Relaxed structures from a DFT study of Be on Ga's site at the perfect screw dislocation in GaP (F-43m)

They can include metastable forms and reference structures, such as a clean host or a free molecule. Learned potentials proposed many of the starting structures, and made any amorphous part.

The defect in the dipole's cell (BeGa287P288, charge -1), relaxed in r2SCAN:
576
Lattice="20.4179 -18.8984 1.9269 19.8643 18.8984 -1.9277 0 0 15.4207" pbc="T T T"
Ga 28.945 9.834 -0.939
P 13.31 8.989 -0.712
P 26.705 9.096 -0.729
Ga 13.306 6.633 -0.643
Ga 15.531 9.804 -0.57
Ga 24.447 13.034 -0.574
P 17.796 5.891 -0.48
P 24.484 5.942 -0.541
Ga 20.018 6.699 -0.465
P 20.007 9.059 -0.507
Ga 22.231 9.865 -0.546
P 15.524 12.158 -0.536
P 22.221 12.227 -0.488
Ga 17.741 12.964 -0.453
Ga 17.826 3.534 -0.339
P 17.717 15.319 -0.313
Ga 19.924 16.133 -0.285
Ga 39.139 0.378 0.025
P 19.867 18.49 -0.03
Ga 5.559 0.459 0.097
Ga 28.87 0.51 0.233
P 24.71 -3.514 0.378
Ga 13.575 -2.841 0.368
P 5.473 2.807 0.37
Ga 34.583 3.459 0.414
Ga 26.942 -2.707 0.469
P 32.37 2.61 0.571
Ga 7.698 3.559 0.608
Ga 11.348 -6.053 0.742
P 11.393 -3.734 0.661
P 7.701 5.929 0.712
P 29.24 -6.661 0.814
Ga 30.082 6.678 0.865
P 30.083 9.045 0.941
Ga 9.933 6.679 1.029
P 9.941 9.044 0.95
P 9.088 -6.702 1.071
Ga 31.459 -5.844 1.159
Ga 27.838 3.665 1.242
P 27.828 5.998 1.166
Ga 12.181 9.801 1.166
Ga 25.589 9.882 1.239
P 31.557 -3.463 1.251
P 12.238 2.681 1.296
P 14.439 5.86 1.328
P 25.589 12.25 1.308
Ga 16.663 6.664 1.425
Ga 23.366 6.726 1.394
P 16.654 9.024 1.374
P 23.359 9.089 1.366
Ga 18.878 9.829 1.422
Ga 14.398 13 1.364
P 4.55 -3.5 1.519
Be 33.658 -2.806 1.527
Ga 6.762 -2.663 1.452
P 10.302 -0.551 1.503
P 25.632 2.795 1.52
Ga 14.454 3.499 1.472
P 21.142 5.919 1.47
P 18.866 12.188 1.469
Ga 21.085 12.995 1.464
P 18.95 2.743 1.624
Ga 21.166 3.558 1.607
P 21.052 15.353 1.614
P 33.529 -0.603 1.828
Ga 12.44 0.357 1.846
Ga 25.597 0.422 1.829
P 23.412 -0.38 1.913
Ga 35.72 0.321 1.925
Ga 2.19 0.419 1.926
Ga 19.03 0.389 1.9
P 16.824 -0.433 1.951
P 6.684 -0.324 2.005
P 19.22 -16.161 2.203
Ga 21.432 -15.34 2.218
P 21.339 -3.547 2.204
Ga 16.887 -2.79 2.191
Ga 23.556 -2.728 2.242
P 19.147 -6.716 2.35
P 14.673 -3.604 2.315
P 35.72 2.684 2.291
Ga 4.357 3.586 2.31
P 21.413 -12.979 2.351
Ga 16.933 -12.255 2.395
Ga 23.636 -12.172 2.424
P 16.93 -9.888 2.445
Ga 19.155 -9.079 2.398
Ga 14.682 -5.964 2.443
Ga 21.369 -5.906 2.355
P 14.708 -13.064 2.489
P 23.637 -9.808 2.452
P 25.869 -6.637 2.51
P 28.149 -3.481 2.521
Ga 10.194 -2.8 2.499
Ga 25.863 -8.998 2.581
P 8.824 2.887 2.622
Ga 31.231 3.483 2.623
Ga 12.457 -9.111 2.652
P 12.46 -6.754 2.666
Ga 28.113 -5.854 2.681
P 31.222 5.859 2.723
Ga 28.901 0.554 2.849
Ga 8.741 0.566 2.895
Ga 28.95 9.851 2.918
P 11.079 5.875 3.023
P 32.606 -6.747 3.073
Ga 7.962 -5.863 3.058
P 28.973 2.878 3.123
Ga 11.077 3.503 3.12
Ga 26.712 6.735 3.143
P 13.298 9.023 3.144
P 26.712 9.098 3.139
P 7.985 -3.486 3.219
Ga 30.389 -2.812 3.205
Ga 13.308 6.658 3.214
P 34.744 -3.547 3.311
P 24.486 5.947 3.316
P 20.005 9.052 3.347
Ga 15.526 9.818 3.279
Ga 22.229 9.858 3.309
P 15.512 12.179 3.304
Ga 24.445 13.025 3.275
Ga 24.508 3.586 3.436
P 17.789 5.88 3.375
Ga 20.013 6.691 3.389
P 22.221 12.219 3.365
Ga 17.735 12.971 3.402
Ga 36.965 -2.806 3.54
Ga 3.399 -2.725 3.504
P 15.59 2.704 3.458
Ga 17.813 3.519 3.517
P 17.696 15.33 3.531
P 22.291 2.777 3.553
Ga 19.911 16.14 3.57
P 26.836 -0.327 3.743
P 3.262 -0.378 3.834
P 20.152 -0.405 3.849
P 36.955 -0.441 3.788
Ga 15.631 0.358 3.819
Ga 22.345 0.421 3.821
Ga 39.153 0.379 3.843
P 19.84 18.496 3.836
P 13.383 -0.457 3.919
Ga 32.607 0.317 3.852
Ga 5.442 0.427 3.918
P 22.561 -16.124 4.122
P 18.01 -3.58 4.131
Ga 20.224 -2.761 4.104
Ga 18.074 -15.394 4.158
P 24.705 -3.498 4.228
Ga 13.524 -2.808 4.222
P 30.46 -0.566 4.233
P 5.484 2.798 4.227
P 18.061 -13.026 4.301
Ga 20.284 -12.211 4.286
P 20.28 -9.847 4.327
P 22.502 -6.673 4.306
Ga 18.031 -5.94 4.272
Ga 26.927 -2.668 4.291
Ga 34.59 3.482 4.275
P 24.758 -12.953 4.357
Ga 15.813 -9.111 4.389
Ga 22.507 -9.037 4.364
P 15.81 -6.749 4.356
Ga 24.73 -5.862 4.394
P 32.382 2.654 4.446
Ga 13.59 -12.273 4.46
Ga 26.983 -12.164 4.528
P 13.591 -9.913 4.53
P 26.985 -9.807 4.533
P 11.278 -3.509 4.497
Ga 7.688 3.674 4.504
Ga 11.299 -5.905 4.59
P 7.683 6.004 4.581
P 29.232 -6.697 4.671
Ga 30.077 6.665 4.712
Ga 29.222 -9.055 4.752
P 30.08 9.034 4.79
P 9.942 9.051 4.809
P 9.08 -6.676 4.932
Ga 9.937 6.689 4.884
Ga 31.497 -6.048 4.997
P 27.844 5.924 5.032
P 31.541 -3.734 5.08
Ga 27.848 3.55 5.134
Ga 12.18 9.797 5.056
Ga 25.579 9.887 5.092
P 12.225 2.633 5.181
P 14.432 5.843 5.179
P 16.652 9.023 5.221
P 23.355 9.084 5.222
P 25.573 12.246 5.167
Ga 14.407 12.937 5.242
Ga 33.74 -2.857 5.324
Ga 6.781 -2.699 5.279
Ga 14.447 3.474 5.335
P 21.138 5.919 5.325
Ga 16.658 6.659 5.277
Ga 23.361 6.722 5.251
Ga 18.878 9.828 5.273
P 18.869 12.189 5.317
Ga 21.091 12.999 5.315
P 4.557 -3.514 5.366
P 25.621 2.804 5.376
Ga 8.714 0.523 5.514
P 18.949 2.743 5.475
Ga 21.165 3.56 5.458
P 21.06 15.36 5.459
Ga 25.713 0.455 5.648
P 33.779 -0.496 5.689
P 16.82 -0.44 5.747
Ga 19.017 0.387 5.724
P 6.576 -0.373 5.792
P 23.492 -0.366 5.764
Ga 2.182 0.418 5.811
Ga 35.926 0.354 5.778
Ga 12.351 0.321 5.915
P 19.22 -16.162 6.05
Ga 16.878 -2.794 6.03
Ga 21.432 -15.346 6.066
P 14.666 -3.612 6.138
P 21.351 -3.538 6.065
Ga 23.57 -2.716 6.103
P 35.755 2.7 6.138
Ga 4.354 3.585 6.15
P 21.414 -12.984 6.204
P 19.152 -6.71 6.21
Ga 21.376 -5.899 6.213
Ga 16.938 -12.245 6.252
Ga 23.636 -12.175 6.278
P 16.934 -9.88 6.305
P 23.631 -9.815 6.306
Ga 19.158 -9.073 6.255
Ga 14.68 -5.972 6.284
P 14.715 -13.048 6.354
Ga 25.861 -9.022 6.432
P 25.856 -6.66 6.36
P 28.094 -3.514 6.351
P 8.819 2.762 6.412
Ga 12.453 -9.117 6.473
P 12.452 -6.755 6.462
Ga 28.09 -5.876 6.528
P 30.434 -0.574 6.537
Ga 31.191 3.488 6.496
Ga 10.194 -2.894 6.567
P 31.208 5.862 6.581
Ga 28.945 9.834 6.771
Ga 7.942 -5.875 6.927
Ga 30.348 -2.898 6.884
P 10.289 -0.569 6.909
P 11.066 5.868 6.874
P 32.596 -6.746 6.993
P 28.967 2.759 7.043
Ga 11.038 3.502 6.95
Ga 26.705 6.742 6.971
P 13.31 8.987 6.999
P 26.705 9.096 6.982
P 7.945 -3.512 7.106
Ga 13.306 6.63 7.067
Ga 15.534 9.794 7.141
Ga 24.446 13.034 7.137
P 17.795 5.893 7.231
P 24.484 5.942 7.169
Ga 20.018 6.699 7.245
P 20.006 9.059 7.203
Ga 22.231 9.865 7.164
P 15.529 12.152 7.174
P 22.22 12.228 7.223
P 34.801 -3.606 7.304
P 15.615 2.711 7.318
Ga 24.503 3.58 7.307
Ga 17.749 12.959 7.257
Ga 37.012 -2.799 7.422
Ga 3.412 -2.717 7.352
P 22.283 2.775 7.405
Ga 17.826 3.535 7.371
P 17.725 15.317 7.398
Ga 19.935 16.134 7.426
Ga 32.499 0.305 7.529
Ga 22.336 0.419 7.647
P 3.343 -0.367 7.693
P 20.125 -0.401 7.692
P 26.724 -0.375 7.665
P 36.956 -0.443 7.709
Ga 15.791 0.368 7.67
Ga 39.149 0.382 7.732
P 19.868 18.49 7.68
P 13.64 -0.484 7.756
Ga 5.56 0.459 7.807
Ga 28.867 0.515 7.941
P 22.555 -16.122 7.98
Ga 18.097 -15.375 8.013
P 17.995 -3.574 7.983
Ga 20.211 -2.757 7.954
Ga 20.292 -12.207 8.139
Ga 18.021 -5.936 8.126
P 24.708 -3.514 8.089
Ga 13.575 -2.841 8.078
P 5.473 2.806 8.081
Ga 34.587 3.463 8.116
P 18.072 -13.015 8.155
P 24.759 -12.952 8.215
P 20.285 -9.845 8.181
Ga 15.803 -9.105 8.245
Ga 22.509 -9.038 8.22
P 15.797 -6.741 8.212
P 22.502 -6.678 8.163
Ga 26.936 -2.702 8.18
Ga 13.577 -12.259 8.317
Ga 24.73 -5.873 8.25
P 32.368 2.623 8.273
Ga 7.698 3.557 8.319
Ga 26.98 -12.145 8.413
P 13.571 -9.887 8.385
P 26.985 -9.79 8.401
P 11.393 -3.734 8.372
P 7.7 5.928 8.422
P 29.224 -6.675 8.525
Ga 11.348 -6.053 8.452
Ga 29.229 -9.043 8.613
Ga 30.082 6.679 8.573
Ga 9.933 6.675 8.74
P 9.939 9.04 8.663
P 30.083 9.045 8.651
P 9.088 -6.702 8.781
Ga 31.446 -5.901 8.868
P 27.828 5.999 8.876
Ga 12.18 9.79 8.88
Ga 25.589 9.882 8.949
P 31.421 -3.507 8.962
P 12.238 2.681 9.007
Ga 27.837 3.666 8.951
P 14.438 5.86 9.039
P 25.589 12.25 9.018
Ga 16.663 6.664 9.137
Ga 23.366 6.726 9.104
P 16.653 9.025 9.089
P 23.359 9.089 9.076
Ga 18.878 9.828 9.133
Ga 14.407 12.939 9.092
P 4.548 -3.5 9.229
Ga 33.671 -2.812 9.235
Ga 6.761 -2.663 9.162
P 10.301 -0.551 9.213
P 25.631 2.795 9.23
Ga 14.454 3.498 9.182
P 21.142 5.919 9.18
P 18.865 12.187 9.182
Ga 21.085 12.995 9.175
P 18.95 2.743 9.334
Ga 21.166 3.558 9.318
P 21.049 15.353 9.33
P 33.523 -0.461 9.535
Ga 25.595 0.423 9.541
P 23.411 -0.381 9.623
Ga 2.193 0.419 9.636
Ga 12.44 0.356 9.556
Ga 19.03 0.389 9.61
Ga 35.769 0.352 9.637
P 16.824 -0.433 9.661
P 6.683 -0.324 9.715
P 19.222 -16.158 9.911
Ga 21.435 -15.339 9.927
P 21.339 -3.547 9.915
Ga 16.887 -2.79 9.901
P 14.673 -3.604 10.025
Ga 23.556 -2.728 9.955
P 35.727 2.703 10
Ga 4.358 3.586 10.02
P 21.414 -12.978 10.061
Ga 16.934 -12.253 10.104
Ga 23.636 -12.172 10.134
Ga 19.155 -9.079 10.108
P 19.147 -6.716 10.06
Ga 21.37 -5.905 10.066
P 14.708 -13.062 10.198
P 16.93 -9.887 10.155
P 23.636 -9.808 10.163
P 25.867 -6.638 10.222
Ga 14.682 -5.964 10.153
P 28.136 -3.484 10.24
Ga 10.194 -2.8 10.209
Ga 25.862 -9 10.293
P 8.824 2.887 10.333
Ga 31.224 3.487 10.333
Ga 12.457 -9.111 10.362
P 12.46 -6.753 10.377
Ga 28.111 -5.859 10.4
P 31.222 5.861 10.432
Ga 8.741 0.565 10.606
Ga 28.895 0.556 10.562
Ga 28.951 9.85 10.629
P 11.079 5.874 10.735
P 32.601 -6.754 10.793
Ga 7.962 -5.863 10.769
P 28.969 2.879 10.834
Ga 11.077 3.503 10.831
P 26.712 9.098 10.85
P 7.984 -3.486 10.929
Ga 13.308 6.657 10.926
Ga 26.712 6.735 10.854
P 13.298 9.022 10.859
Ga 30.351 -2.803 10.97
P 24.486 5.947 11.026
Ga 15.526 9.816 11.001
Ga 22.229 9.858 11.019
P 15.511 12.176 11.043
Ga 24.445 13.025 10.986
Ga 24.508 3.586 11.148
P 17.789 5.88 11.086
Ga 20.013 6.691 11.099
P 20.004 9.052 11.058
P 22.221 12.219 11.076
Ga 17.734 12.97 11.116
P 34.805 -3.604 11.156
Ga 3.397 -2.725 11.217
P 15.59 2.704 11.168
Ga 17.813 3.519 11.228
Ga 37.018 -2.797 11.27
P 22.291 2.776 11.263
P 17.695 15.327 11.271
Ga 19.909 16.139 11.292
P 3.262 -0.378 11.546
P 36.96 -0.437 11.507
P 26.833 -0.329 11.454
Ga 15.631 0.358 11.53
Ga 22.345 0.421 11.532
P 13.383 -0.458 11.63
P 20.151 -0.405 11.559
Ga 32.588 0.343 11.618
Ga 5.442 0.427 11.629
Ga 39.162 0.383 11.557
P 19.839 18.496 11.551
P 22.562 -16.123 11.832
P 18.01 -3.58 11.841
Ga 20.223 -2.761 11.815
Ga 18.085 -15.384 11.869
P 24.704 -3.499 11.942
Ga 13.524 -2.808 11.933
P 5.484 2.799 11.938
P 18.064 -13.02 12.011
Ga 20.287 -12.208 11.997
P 20.282 -9.844 12.037
P 22.502 -6.672 12.017
Ga 18.03 -5.94 11.982
Ga 26.925 -2.669 12.018
P 30.448 -0.556 11.965
Ga 34.595 3.488 11.993
P 24.758 -12.953 12.067
Ga 15.813 -9.11 12.1
Ga 22.508 -9.036 12.075
P 15.81 -6.749 12.066
Ga 24.731 -5.863 12.107
Ga 13.59 -12.273 12.17
Ga 26.983 -12.164 12.239
P 13.59 -9.913 12.24
P 26.985 -9.807 12.244
P 11.277 -3.509 12.207
P 32.38 2.674 12.162
Ga 7.688 3.675 12.215
Ga 11.299 -5.905 12.301
P 7.684 6.005 12.291
P 29.233 -6.697 12.386
Ga 30.077 6.663 12.426
Ga 29.223 -9.055 12.466
P 30.08 9.033 12.5
P 9.943 9.053 12.521
P 9.08 -6.677 12.643
Ga 9.937 6.692 12.595
Ga 31.497 -6.046 12.723
P 27.843 5.923 12.743
P 31.543 -3.731 12.806
Ga 27.848 3.55 12.848
Ga 12.18 9.807 12.769
Ga 25.579 9.887 12.803
P 12.225 2.633 12.892
P 14.432 5.843 12.891
P 16.653 9.02 12.937
P 23.355 9.084 12.932
P 25.574 12.246 12.877
Ga 6.781 -2.699 12.99
Ga 14.447 3.474 13.045
P 21.138 5.919 13.035
Ga 16.658 6.657 12.99
Ga 23.361 6.722 12.961
Ga 18.878 9.828 12.985
P 18.869 12.188 13.03
Ga 14.397 12.991 12.971
Ga 21.09 12.998 13.026
P 4.557 -3.514 13.078
Ga 33.737 -2.862 13.144
P 25.62 2.804 13.087
Ga 8.713 0.524 13.225
P 18.949 2.742 13.185
Ga 21.165 3.56 13.169
P 21.062 15.359 13.175
P 33.781 -0.494 13.416
Ga 19.017 0.387 13.435
Ga 25.713 0.455 13.362
P 6.576 -0.373 13.503
P 16.82 -0.44 13.457
P 23.492 -0.366 13.475
Ga 2.182 0.418 13.523
Ga 35.928 0.353 13.504
Ga 12.351 0.321 13.625
Ga 16.878 -2.794 13.741
P 19.222 -16.16 13.761
Ga 21.435 -15.344 13.777
P 14.666 -3.612 13.849
P 21.35 -3.538 13.776
Ga 23.569 -2.716 13.817
P 21.416 -12.982 13.914
P 19.152 -6.71 13.92
Ga 21.376 -5.899 13.924
P 35.755 2.7 13.853
Ga 4.354 3.586 13.86
Ga 16.939 -12.243 13.964
Ga 23.638 -12.174 13.989
P 16.934 -9.879 14.016
P 23.633 -9.813 14.017
Ga 19.159 -9.072 13.966
Ga 14.679 -5.972 13.994
P 14.716 -13.044 14.066
Ga 25.863 -9.019 14.143
P 25.86 -6.658 14.071
P 28.115 -3.509 14.069
P 8.819 2.763 14.123
Ga 12.453 -9.117 14.184
P 12.451 -6.755 14.173
Ga 28.095 -5.869 14.245
Ga 31.191 3.485 14.222
Ga 10.194 -2.894 14.277
P 30.448 -0.58 14.268
P 31.208 5.861 14.295
Ga 7.942 -5.876 14.637
Ga 30.382 -2.905 14.648
P 10.289 -0.569 14.619
P 11.066 5.869 14.584
P 32.598 -6.74 14.712
Ga 11.038 3.503 14.66
Ga 26.705 6.742 14.682
P 7.946 -3.512 14.816
P 28.966 2.756 14.754
P 15.615 2.711 15.029
Ga 24.503 3.58 15.018
Ga 36.952 -2.812 15.15
Ga 3.412 -2.717 15.064
P 22.283 2.776 15.116
P 34.728 -3.57 15.15
Ga 32.522 0.273 15.296
P 36.951 -0.451 15.429
P 3.343 -0.367 15.404
P 20.125 -0.401 15.402
P 26.726 -0.378 15.375
Ga 15.791 0.368 15.381
Ga 22.336 0.419 15.358
P 13.64 -0.484 15.467
P 22.555 -16.122 15.691
Ga 18.097 -15.375 15.726
P 17.994 -3.574 15.693
Ga 20.21 -2.757 15.665
Ga 18.021 -5.936 15.837
P 18.072 -13.015 15.866
P 24.761 -12.95 15.926
Ga 20.292 -12.206 15.85
P 20.285 -9.845 15.892
Ga 22.51 -9.038 15.93
P 15.797 -6.741 15.923
P 22.503 -6.677 15.873
Ga 13.577 -12.259 16.031
Ga 15.803 -9.105 15.957
Ga 24.731 -5.873 15.96
Ga 26.982 -12.141 16.123
P 13.571 -9.887 16.097
P 26.991 -9.785 16.112
Ga 29.234 -9.029 16.323
